Relaxed structures: P63mc Ru7B3(0001) on P-6m2 WC(11-20)

2 cells of Ru7B3(0001) on 7 of WC(11-20), with [11-20] along [1-10-2]; the film is strained by +3.1% and +0.6% in the plane and −1.4% along its normal. The learned potential PET-MAD placed the film on the substrate, for up to three pairs of terminations. DFT then relaxed up to 6 Å on each side of the interface, with the rest of the substrate held and the rest of the film rigid, and the same atoms of each slab alone.

The interface (30 B, 56 C, 70 Ru and 56 W atoms), relaxed in r2SCAN+rVV10:
212
Lattice="-5.6658 5.0315 0 -8.4986 -10.0629 0 0 0 35.84" pbc="T T F"
W -8.499 -7.64 6.989
C -12.747 -4.07 7.022
C -9.914 -4.07 7.022
C -7.081 -4.07 7.022
C -4.248 -4.07 7.022
W -11.332 -2.609 6.989
W -8.499 -2.609 6.989
W -5.666 -2.609 6.989
W -2.833 -2.609 6.989
C -7.081 0.961 7.022
C -4.248 0.961 7.022
C -1.415 0.961 7.022
W -5.666 2.423 6.989
W -2.833 2.423 6.989
W -8.498 -10.057 8.286
C -9.916 -6.698 8.318
C -7.083 -6.698 8.318
W -11.331 -5.025 8.286
W -8.498 -5.025 8.286
W -5.665 -5.025 8.286
C -9.916 -1.667 8.318
C -7.083 -1.667 8.318
C -4.25 -1.667 8.318
C -1.417 -1.667 8.318
W -8.498 0.006 8.286
W -5.665 0.006 8.286
W -2.832 0.006 8.286
C -4.25 3.365 8.318
W -11.331 -7.537 9.787
W -8.499 -7.537 9.787
C -12.75 -4.196 9.787
C -9.917 -4.196 9.787
C -7.084 -4.196 9.787
C -4.251 -4.196 9.787
W -11.331 -2.506 9.787
W -8.499 -2.506 9.787
W -5.666 -2.506 9.787
W -2.833 -2.506 9.787
C -7.084 0.836 9.787
C -4.251 0.836 9.787
C -1.418 0.836 9.787
W -5.666 2.526 9.787
C -9.917 -6.712 11.236
C -7.084 -6.712 11.236
W -11.33 -5.032 11.232
W -8.498 -5.032 11.232
W -5.665 -5.032 11.232
C -9.917 -1.68 11.236
C -7.084 -1.681 11.236
C -4.251 -1.681 11.236
C -1.419 -1.68 11.236
W -8.498 0 11.232
W -5.665 0 11.232
W -2.832 0 11.232
C -4.251 3.351 11.236
W -5.665 5.031 11.232
W -8.502 -7.551 12.671
C -12.751 -4.188 12.667
C -9.912 -4.182 12.667
C -7.07 -4.182 12.672
C -4.241 -4.189 12.693
W -11.327 -2.515 12.683
W -8.493 -2.509 12.696
W -5.661 -2.513 12.694
W -2.834 -2.52 12.7
C -7.084 0.838 12.693
C -4.251 0.838 12.693
C -1.426 0.839 12.683
W -5.672 2.513 12.697
W -2.841 2.512 12.693
C -9.926 -6.712 14.123
C -7.064 -6.705 14.106
W -11.337 -5.037 14.096
W -8.492 -5.029 14.084
W -5.652 -5.03 14.129
W -5.665 -0.002 14.138
W -0.013 0.001 14.115
C -4.263 3.347 14.148
C -9.901 -1.68 14.16
C -7.082 -1.679 14.157
C -4.245 -1.686 14.165
C -1.424 -1.684 14.161
W -8.496 -0.004 14.173
W -2.837 0 14.152
W -8.5 -7.523 15.539
C -12.768 -4.168 15.536
C -9.896 -4.181 15.55
C -7.053 -4.175 15.543
W -11.314 -2.507 15.603
W -8.486 -2.515 15.642
W -5.657 -2.518 15.618
W -2.837 -2.528 15.64
C -7.094 0.817 15.64
C -4.212 0.858 15.643
C -1.455 0.872 15.603
W -5.678 2.539 15.64
W -2.842 2.521 15.637
C -4.253 -4.217 15.672
C -7.082 -6.619 16.824
W -11.338 -5.096 16.879
W -8.466 -5.097 16.873
W -8.51 -9.98 16.968
C -9.849 -6.641 16.983
C -4.219 -1.658 17.049
C -9.967 -1.625 17.024
C -7.021 -1.613 16.983
C -1.455 -1.593 16.985
W -5.62 -0.042 16.951
C -4.36 3.474 16.992
W -5.691 -5.059 17.06
W -8.501 -0.075 17.14
W -2.822 0 17.112
Ru -8.171 -7.422 18.375
Ru -2.952 -2.504 18.5
Ru -10.967 -2.433 18.611
Ru -5.809 -2.185 18.568
Ru -5.786 3.131 18.649
Ru -7.616 -4.005 18.885
Ru -10.056 -5.323 18.96
Ru -12.678 -4.714 19.03
Ru -6.69 0.544 19.018
Ru -4.936 -4.724 19.519
Ru -1.227 0.734 19.486
Ru -8.365 -1.54 19.626
Ru -3.841 -0.023 19.571
B -6.708 -6.117 19.718
Ru -3.214 2.6 19.706
B -8.585 0.762 19.792
B -9.492 -3.486 19.916
B -1.997 -1.226 19.899
B -9.553 -7.127 19.983
B -5.125 1.65 20.012
Ru -7.566 -8.046 20.886
Ru -4.035 -2.407 20.968
Ru -8.353 -5.367 21.089
Ru -11.115 -4.779 21.146
Ru -6.572 -3.283 21.092
Ru -6.107 -0.658 21.073
Ru -7.014 2.141 21.09
Ru -5.234 4.156 21.07
Ru -5.821 -5.98 21.782
Ru -8.826 -0.051 21.811
Ru -10.19 -7.598 21.93
Ru -2.195 -0.35 21.869
Ru -4.272 1.552 21.926
Ru -9.28 -2.883 21.95
B -8.833 -9.265 22.207
B -12.004 -6.407 22.236
B -4.328 -0.66 22.239
B -4.953 -3.938 22.256
B -11.506 -3.053 22.255
B -7.463 -1.716 22.258
Ru -7.865 -7.059 23.291
Ru -7.315 -4.225 23.335
Ru -2.924 -2.682 23.304
Ru -6.474 0.481 23.335
Ru -10.008 -5.156 23.371
Ru -12.697 -4.629 23.395
Ru -5.55 -2.126 23.41
Ru -5.931 3.296 23.356
Ru -4.689 -4.774 24.167
Ru -10.868 -2.509 24.167
Ru -8.243 -1.598 24.185
Ru -3.786 0.007 24.167
Ru -1.161 0.918 24.185
Ru -3.272 2.773 24.167
B -9.633 -6.923 24.534
B -6.571 -5.845 24.536
B -9.02 -3.677 24.545
B -1.937 -1.161 24.545
B -8.216 0.624 24.534
B -5.155 1.703 24.536
Ru -7.54 -8.05 25.651
Ru -8.41 -5.484 25.71
Ru -11.056 -4.952 25.667
Ru -6.667 -3.408 25.657
Ru -3.974 -2.436 25.667
Ru -6.123 -0.502 25.651
Ru -6.993 2.063 25.71
Ru -5.251 4.14 25.657
Ru -10.176 -7.559 26.511
Ru -5.762 -5.998 26.521
Ru -9.297 -2.868 26.51
Ru -2.215 -0.352 26.51
Ru -8.76 -0.012 26.511
Ru -4.346 1.549 26.521
B -8.837 -9.301 26.74
B -7.42 -1.754 26.74
B -12.057 -6.433 26.8
B -4.974 -3.918 26.8
B -11.447 -3.193 26.787
B -4.365 -0.677 26.787
Ru -12.677 -4.628 27.949
Ru -5.595 -2.113 27.949
Ru -7.858 -7.125 28.048
Ru -6.442 0.422 28.048
Ru -10.074 -5.146 28.068
Ru -7.305 -4.16 28.053
Ru -2.991 -2.631 28.068
Ru -5.889 3.388 28.053
Ru -4.699 -4.747 28.638
Ru -10.894 -2.527 28.635
Ru -8.233 -1.593 28.616
Ru -3.811 -0.012 28.635
Ru -1.151 0.923 28.616
Ru -3.283 2.8 28.638
B -9.71 -7.012 28.827
B -6.484 -5.857 28.823
B -9.065 -3.549 28.832
B -1.982 -1.033 28.832
B -8.294 0.535 28.827
B -5.068 1.69 28.823

The strained slab of P63mc Ru7B3(0001) alone (30 B and 70 Ru atoms), relaxed in r2SCAN+rVV10:
100
Lattice="-5.6658 5.0315 0 -8.4986 -10.0629 0 0 0 24" pbc="T T F"
Ru -7.88 -7.188 6.986
Ru -10.05 -5.248 7.002
Ru -7.327 -4.261 7.003
Ru -2.967 -2.732 7.002
Ru -6.463 0.36 6.986
Ru -5.91 3.286 7.003
Ru -12.689 -4.717 7.143
Ru -5.607 -2.202 7.143
B -9.672 -7.046 7.985
B -6.573 -5.935 7.979
Ru -4.69 -4.92 7.958
B -9.05 -3.727 8.015
Ru -10.845 -2.546 7.968
Ru -8.334 -1.673 7.952
B -1.968 -1.212 8.015
Ru -3.763 -0.03 7.968
B -8.256 0.501 7.985
Ru -1.252 0.843 7.952
B -5.156 1.612 7.979
Ru -3.274 2.627 7.958
Ru -7.52 -8.266 9.22
Ru -8.427 -5.57 9.176
Ru -11.158 -5.022 9.23
Ru -6.598 -3.384 9.227
Ru -4.076 -2.506 9.229
Ru -6.103 -0.719 9.22
Ru -7.011 1.977 9.176
Ru -5.181 4.163 9.227
Ru -10.17 -7.649 10.116
Ru -5.776 -6.082 10.114
Ru -9.283 -2.971 10.116
Ru -2.2 -0.455 10.116
Ru -8.753 -0.101 10.116
Ru -4.36 1.465 10.114
B -8.872 -9.379 10.448
B -11.432 -3.246 10.448
B -7.456 -1.832 10.448
B -4.35 -0.731 10.448
B -12.054 -6.548 10.459
B -4.972 -4.033 10.458
Ru -7.877 -7.131 11.514
Ru -9.997 -5.258 11.528
Ru -7.354 -4.328 11.526
Ru -2.915 -2.742 11.528
Ru -6.46 0.416 11.514
Ru -5.938 3.219 11.526
Ru -12.672 -4.714 11.614
Ru -5.589 -2.198 11.614
Ru -4.699 -4.859 12.363
Ru -10.878 -2.594 12.363
Ru -8.254 -1.683 12.38
Ru -3.796 -0.079 12.363
Ru -1.171 0.832 12.38
Ru -3.283 2.688 12.363
B -9.643 -7.009 12.73
B -6.581 -5.93 12.732
B -9.03 -3.762 12.741
B -1.948 -1.247 12.741
B -8.227 0.538 12.73
B -5.165 1.617 12.732
Ru -7.55 -8.135 13.846
Ru -6.134 -0.588 13.846
Ru -8.42 -5.569 13.906
Ru -11.067 -5.037 13.863
Ru -6.678 -3.493 13.853
Ru -3.984 -2.522 13.863
Ru -7.003 1.978 13.906
Ru -5.261 4.054 13.853
Ru -10.187 -7.644 14.706
Ru -5.773 -6.084 14.717
Ru -9.308 -2.953 14.706
Ru -2.225 -0.438 14.706
Ru -8.77 -0.097 14.706
Ru -4.356 1.463 14.717
B -8.847 -9.387 14.936
B -7.431 -1.839 14.936
B -12.067 -6.519 14.995
B -4.985 -4.003 14.995
B -11.457 -3.279 14.982
B -4.375 -0.763 14.982
Ru -12.687 -4.714 16.145
Ru -5.605 -2.198 16.145
Ru -7.868 -7.211 16.244
Ru -7.316 -4.245 16.249
Ru -6.452 0.337 16.244
Ru -5.899 3.302 16.249
Ru -10.084 -5.232 16.264
Ru -3.002 -2.716 16.264
Ru -4.709 -4.832 16.834
Ru -10.904 -2.613 16.831
Ru -8.243 -1.678 16.812
Ru -3.822 -0.097 16.831
Ru -1.161 0.838 16.812
Ru -3.293 2.715 16.834
B -9.721 -7.098 17.023
B -6.495 -5.942 17.019
B -9.075 -3.634 17.028
B -1.993 -1.118 17.028
B -8.304 0.45 17.023
B -5.078 1.605 17.019

The interface (30 B, 56 C, 70 Ru and 56 W atoms), relaxed in r2SCAN+rVV10:
212
Lattice="-5.6658 5.0315 0 -8.4986 -10.0629 0 0 0 35.84" pbc="T T F"
W -8.499 -7.64 6.963
C -12.747 -4.07 6.996
C -9.914 -4.07 6.996
C -7.081 -4.07 6.996
C -4.248 -4.07 6.996
W -11.332 -2.609 6.963
W -8.499 -2.609 6.963
W -5.666 -2.609 6.963
W -2.833 -2.609 6.963
C -7.081 0.961 6.996
C -4.248 0.961 6.996
C -1.415 0.961 6.996
W -5.666 2.423 6.963
W -2.833 2.423 6.963
W -8.498 -10.057 8.26
C -9.916 -6.698 8.291
C -7.083 -6.698 8.291
W -11.331 -5.025 8.26
W -8.498 -5.025 8.26
W -5.665 -5.025 8.26
C -9.916 -1.667 8.291
C -7.083 -1.667 8.291
C -4.25 -1.667 8.291
C -1.417 -1.667 8.291
W -8.498 0.006 8.26
W -5.665 0.006 8.26
W -2.832 0.006 8.26
C -4.25 3.365 8.291
W -11.331 -7.537 9.761
W -8.499 -7.537 9.761
C -12.75 -4.196 9.761
C -9.917 -4.196 9.761
C -7.084 -4.196 9.761
C -4.251 -4.196 9.761
W -11.331 -2.506 9.761
W -8.499 -2.506 9.761
W -5.666 -2.506 9.761
W -2.833 -2.506 9.761
C -7.084 0.836 9.761
C -4.251 0.836 9.761
C -1.418 0.836 9.761
W -5.666 2.526 9.761
C -9.917 -6.712 11.21
C -7.084 -6.712 11.21
W -11.33 -5.032 11.206
W -8.498 -5.032 11.206
W -5.665 -5.032 11.206
C -9.917 -1.68 11.21
C -7.084 -1.681 11.21
C -4.251 -1.681 11.21
C -1.419 -1.68 11.21
W -8.498 0 11.206
W -5.665 0 11.206
W -2.832 0 11.206
C -4.251 3.351 11.21
W -5.665 5.031 11.206
C -4.251 0.846 12.648
C -1.41 0.85 12.649
W -11.331 -7.543 12.661
W -8.496 -7.547 12.673
C -12.745 -4.191 12.666
C -9.913 -4.196 12.665
C -7.086 -4.195 12.66
C -4.248 -4.193 12.655
W -11.33 -2.521 12.663
W -8.5 -2.521 12.66
W -5.669 -2.519 12.663
W -2.836 -2.514 12.66
C -7.083 0.845 12.65
W -5.667 2.52 12.662
W -8.493 -10.054 14.12
C -9.91 -6.709 14.132
C -7.086 -6.717 14.135
W -11.33 -5.03 14.123
W -8.495 -5.039 14.129
W -5.666 -5.042 14.095
C -9.911 -1.688 14.113
C -7.08 -1.684 14.113
C -4.261 -1.678 14.108
C -1.41 -1.668 14.101
W -8.5 -0.003 14.094
W -5.678 0.004 14.099
W -2.835 0.009 14.075
C -4.248 3.361 14.121
C -1.403 0.848 15.539
C -4.305 0.872 15.537
W -8.494 -7.564 15.618
W -11.342 -7.519 15.573
C -12.748 -4.192 15.632
C -9.891 -4.22 15.603
C -7.09 -4.177 15.585
C -4.247 -4.184 15.555
W -11.311 -2.523 15.58
W -8.488 -2.516 15.575
W -5.674 -2.523 15.577
W -2.851 -2.494 15.551
C -7.079 0.868 15.569
W -5.68 2.536 15.572
W -5.656 -5.054 16.923
C -9.881 -1.639 16.935
C -4.248 -1.585 16.912
C -1.435 -1.605 16.886
W -2.892 0.019 16.851
C -9.903 -6.735 17.037
C -6.999 -6.701 17.03
W -11.283 -5.044 17.048
C -7.137 -1.625 16.97
W -5.664 -0.055 17.002
W -8.488 -0.007 16.96
C -4.212 3.471 16.969
W -8.456 -5.039 17.09
W -0.023 -0.023 17.052
B -9.29 -7.923 18.01
Ru -11.437 -7.419 18.426
Ru -11.214 -2.621 18.359
Ru -8.527 -2.33 18.423
B -7.076 3.182 18.403
B -4.247 1.012 18.491
B -7.161 -6.343 18.642
B -9.712 -4.247 18.724
Ru -3.92 -1.207 18.972
Ru -4.52 -5.15 19.092
Ru -1.757 0.417 19.071
B -7.942 -0.22 19.213
Ru -6.364 1.259 19.218
Ru -6.906 -4.219 19.43
Ru -7.93 -8.499 19.559
Ru -3.104 -3.259 19.624
Ru -6.34 -1.466 19.632
Ru -11.463 -5.082 19.741
Ru -5.374 3.76 19.675
Ru -8.868 -5.965 19.79
Ru -4.138 1.077 20.606
Ru -5.869 -6.509 20.832
Ru -9.554 -3.445 20.758
Ru -10.221 -7.951 20.928
B -3.606 3.196 20.894
B -4.973 -4.35 20.98
B -7.544 -2.675 20.958
Ru -8.775 -0.919 21.006
B -0.513 0.22 20.988
B -11.848 -3.548 21.115
B -4.583 -1.173 21.062
Ru -2.314 -1.019 21.056
Ru -6.427 -0.016 21.859
Ru -7.472 -4.746 22.007
Ru -5.994 2.647 22.045
Ru -7.96 -7.655 22.109
Ru -10.287 -5.604 22.068
Ru -12.871 -5.238 22.135
Ru -2.998 -3.365 22.102
Ru -5.697 -2.709 22.063
Ru -4.812 -5.264 23.012
Ru -11.008 -3.026 23.037
Ru -3.932 -0.56 23.014
Ru -1.267 0.424 23.047
Ru -3.431 2.291 23.005
Ru -8.34 -2.302 23.099
B -9.795 -7.432 23.238
B -6.695 -6.341 23.234
B -8.19 -0.109 23.205
B -9.194 -4.273 23.273
B -2.034 -1.74 23.257
B -5.265 1.088 23.309
Ru -7.651 -8.679 24.408
Ru -8.537 -6.043 24.388
Ru -11.241 -5.5 24.416
Ru -6.759 -3.916 24.408
Ru -4.159 -2.984 24.416
Ru -6.234 -1.132 24.408
Ru -7.121 1.504 24.388
Ru -5.343 3.631 24.408
Ru -10.318 -8.134 25.225
Ru -5.873 -6.563 25.233
Ru -9.429 -3.418 25.228
Ru -2.347 -0.902 25.228
Ru -8.902 -0.587 25.225
Ru -4.456 0.984 25.233
B -5.093 -4.524 25.628
B -11.552 -3.716 25.623
B -7.591 -2.306 25.601
B -4.47 -1.2 25.623
B -0.508 0.21 25.601
B -3.677 3.023 25.628
Ru -8.044 -7.49 26.704
Ru -10.023 -5.747 26.713
Ru -12.796 -5.198 26.67
Ru -7.544 -4.872 26.711
Ru -2.941 -3.231 26.713
Ru -5.714 -2.682 26.67
Ru -6.627 0.057 26.704
Ru -6.127 2.675 26.711
Ru -4.821 -5.306 27.567
Ru -11.012 -3.092 27.565
Ru -8.383 -2.156 27.556
Ru -3.93 -0.577 27.565
Ru -1.3 0.36 27.556
Ru -3.404 2.241 27.567
B -9.819 -7.579 28.188
B -6.59 -6.43 28.174
B -9.171 -4.133 28.188
B -2.089 -1.618 28.188
B -8.402 -0.032 28.188
B -5.173 1.117 28.174
Ru -7.633 -8.784 28.812
Ru -11.336 -5.468 28.816
Ru -6.701 -3.807 28.815
Ru -4.254 -2.952 28.816
Ru -6.217 -1.236 28.812
Ru -5.284 3.74 28.815
Ru -8.529 -6.045 28.878
Ru -7.112 1.502 28.878

The strained slab of P63mc Ru7B3(0001) alone (30 B and 70 Ru atoms), relaxed in r2SCAN+rVV10:
100
Lattice="-5.6658 5.0315 0 -8.4986 -10.0629 0 0 0 24" pbc="T T F"
B -9.747 -7.54 7.024
B -6.676 -6.437 7.028
Ru -4.79 -5.392 6.991
B -9.134 -4.246 7.035
Ru -10.945 -3.041 6.979
Ru -8.441 -2.167 6.984
B -2.052 -1.73 7.035
Ru -3.862 -0.525 6.979
B -8.331 0.008 7.024
Ru -1.358 0.349 6.984
B -5.26 1.111 7.028
Ru -3.374 2.155 6.991
Ru -7.735 -8.443 7.723
Ru -6.319 -0.896 7.722
Ru -10.981 -5.559 7.784
Ru -6.941 -4.151 7.764
Ru -3.899 -3.043 7.784
Ru -5.524 3.396 7.764
Ru -8.531 -6.073 8.057
Ru -7.115 1.474 8.057
Ru -10.292 -8.167 9.042
Ru -5.851 -6.595 9.049
B -5.098 -4.484 8.99
B -11.6 -3.808 8.975
Ru -9.413 -3.444 9.036
B -7.47 -2.355 8.95
B -4.518 -1.292 8.975
Ru -2.331 -0.928 9.036
Ru -8.876 -0.619 9.042
B -0.388 0.161 8.95
Ru -4.434 0.952 9.049
B -3.682 3.064 8.99
Ru -7.937 -7.764 10.208
Ru -10.196 -5.742 10.232
Ru -12.767 -5.241 10.156
Ru -7.393 -4.754 10.227
Ru -3.114 -3.226 10.232
Ru -5.685 -2.725 10.156
Ru -6.521 -0.217 10.207
Ru -5.977 2.794 10.227
Ru -4.813 -5.292 11.146
Ru -11.012 -3.174 11.146
Ru -8.318 -2.21 11.131
Ru -3.929 -0.659 11.146
Ru -1.236 0.306 11.131
Ru -3.397 2.255 11.146
B -9.72 -7.525 11.368
B -6.687 -6.451 11.36
B -9.12 -4.283 11.4
B -2.038 -1.768 11.4
B -8.304 0.022 11.368
B -5.271 1.096 11.36
Ru -8.514 -6.079 12.533
Ru -7.097 1.468 12.533
Ru -7.627 -8.714 12.553
Ru -11.218 -5.536 12.561
Ru -6.736 -3.952 12.553
Ru -4.135 -3.02 12.561
Ru -6.211 -1.167 12.553
Ru -5.319 3.595 12.553
Ru -10.295 -8.169 13.37
Ru -5.849 -6.599 13.378
Ru -9.406 -3.454 13.373
Ru -2.324 -0.938 13.373
Ru -8.878 -0.622 13.37
Ru -4.433 0.948 13.378
B -7.567 -2.341 13.746
B -0.485 0.174 13.746
B -5.07 -4.56 13.773
B -11.529 -3.751 13.768
B -4.447 -1.236 13.768
B -3.653 2.987 13.773
Ru -8.02 -7.526 14.85
Ru -12.773 -5.233 14.816
Ru -5.691 -2.717 14.816
Ru -6.604 0.021 14.85
Ru -10 -5.783 14.859
Ru -7.52 -4.907 14.856
Ru -2.918 -3.267 14.859
Ru -6.104 2.64 14.856
Ru -4.797 -5.342 15.712
Ru -10.989 -3.128 15.71
Ru -8.359 -2.191 15.701
Ru -3.907 -0.612 15.71
Ru -1.277 0.324 15.701
Ru -3.381 2.205 15.712
B -9.795 -7.615 16.333
B -6.566 -6.466 16.319
B -9.148 -4.169 16.334
B -2.065 -1.653 16.334
B -8.379 -0.067 16.333
B -5.15 1.082 16.319
Ru -7.61 -8.819 16.957
Ru -8.506 -6.081 17.023
Ru -11.313 -5.503 16.962
Ru -6.677 -3.843 16.961
Ru -4.23 -2.988 16.962
Ru -6.194 -1.272 16.957
Ru -7.089 1.466 17.023
Ru -5.261 3.704 16.961
